Relaxed structures: Fd-3m La2Hf2O7(110) on F-43m ScNiSb(110)

1 cell of La2Hf2O7(110) on 3 of ScNiSb(110), with [1-10] along [1-1-2]; the film is strained by −2.1% and −2.1% in the plane and +1.8% along its normal. The learned potential PET-MAD placed the film on the substrate, for up to three pairs of terminations. DFT then relaxed up to 6 Å on each side of the interface, with the rest of the substrate held and the rest of the film rigid, and the same atoms of each slab alone.

The strained slab of Fd-3m La2Hf2O7(110) alone (20 Hf, 20 La and 70 O atoms), relaxed in r2SCAN+rVV10:
110
Lattice="4.2891 6.0657 0 -8.5783 6.0657 0 0 0 33.6" pbc="T T F"
O -2.151 4.109 6.945
O -0.213 6.853 6.947
La -4.551 3.313 7.141
Hf -2.088 6.121 7.316
O -4.153 5.804 7.537
O -2.477 8.173 7.537
O -6.291 4.543 8.609
La -1.175 3.167 8.944
La 1.001 6.245 8.948
O -3.551 2.607 9.014
O 0.905 4.004 9.043
O -5.084 8.239 8.998
O -0.953 0.769 9.064
O -1.552 5.741 9.139
Hf -5.327 6.244 9.13
Hf -3.284 9.133 9.13
O -4.187 5.65 10.618
O -6.692 6.721 10.618
O -2.344 8.256 10.618
O -4.189 10.261 10.618
Hf -0.132 0.188 10.848
La 2.032 3.207 10.849
La -4.236 3.09 11.14
Hf -2.192 6.195 11.085
O -0.262 2.159 11.369
O -2.022 4.205 11.382
O 2.255 5.718 11.368
O -0.26 6.697 11.379
O -2.924 2.162 12.947
Hf -1.106 3.162 12.943
O -5.433 3.935 12.931
O -7.997 5.749 12.914
La -5.526 6.243 12.927
Hf 1.029 6.18 12.942
O -2.931 6.717 12.919
O -5.497 8.53 12.888
La -3.351 9.32 12.927
O 0.633 4.196 12.958
O -0.272 2.167 14.524
O -2.028 4.195 14.522
O 2.245 5.727 14.522
O -0.253 6.701 14.522
Hf -0.078 0.15 14.865
La -4.366 3.18 14.864
La 2.067 3.181 14.865
Hf -2.221 6.213 14.863
O -4.19 5.727 15.205
O -6.687 6.701 15.208
O -2.416 8.232 15.206
O -4.169 10.264 15.208
O -0.76 0.628 16.795
O -3.317 2.439 16.796
La -1.15 3.181 16.796
O 1.019 3.923 16.797
O -5.796 4.193 16.799
O -1.543 5.735 16.796
Hf -5.437 6.213 16.794
La 0.994 6.213 16.796
O -5.08 8.235 16.794
Hf -3.294 9.247 16.795
O -4.189 5.727 18.384
O -6.686 6.701 18.385
O -2.416 8.233 18.387
O -4.172 10.261 18.385
Hf -0.076 0.148 18.726
La -4.366 3.181 18.727
La 2.068 3.18 18.726
Hf -2.223 6.216 18.728
O -0.272 2.166 19.069
O -2.025 4.198 19.071
O 2.244 5.727 19.067
O -0.253 6.701 19.07
O -2.936 2.169 20.656
Hf -1.149 3.181 20.658
O -5.415 3.923 20.659
O 0.638 4.193 20.662
O -7.976 5.735 20.659
La -5.44 6.213 20.659
Hf 0.997 6.213 20.657
O -2.905 6.694 20.658
O -5.461 8.505 20.659
La -3.295 9.246 20.658
O -0.282 2.16 22.212
O -2.051 4.202 22.213
O 2.249 5.739 22.211
O -0.269 6.724 22.208
La -4.239 3.086 22.485
Hf -2.185 6.188 22.533
Hf -0.113 0.174 22.687
La 2.03 3.21 22.69
O -4.186 5.673 22.955
O -6.684 6.727 22.957
O -2.366 8.248 22.955
O -4.187 10.254 22.955
O -1.52 5.723 24.44
O -0.927 0.752 24.509
O 0.917 3.995 24.506
Hf -5.325 6.254 24.457
Hf -3.289 9.131 24.459
O -3.542 2.594 24.58
La -1.137 3.126 24.642
O -5.099 8.254 24.6
La 1.06 6.22 24.659
O -6.27 4.532 24.955
O -4.133 5.799 26.032
O -2.464 8.157 26.032
Hf -2.066 6.108 26.262
La -4.524 3.304 26.442
O -2.133 4.094 26.634
O -0.19 6.834 26.644
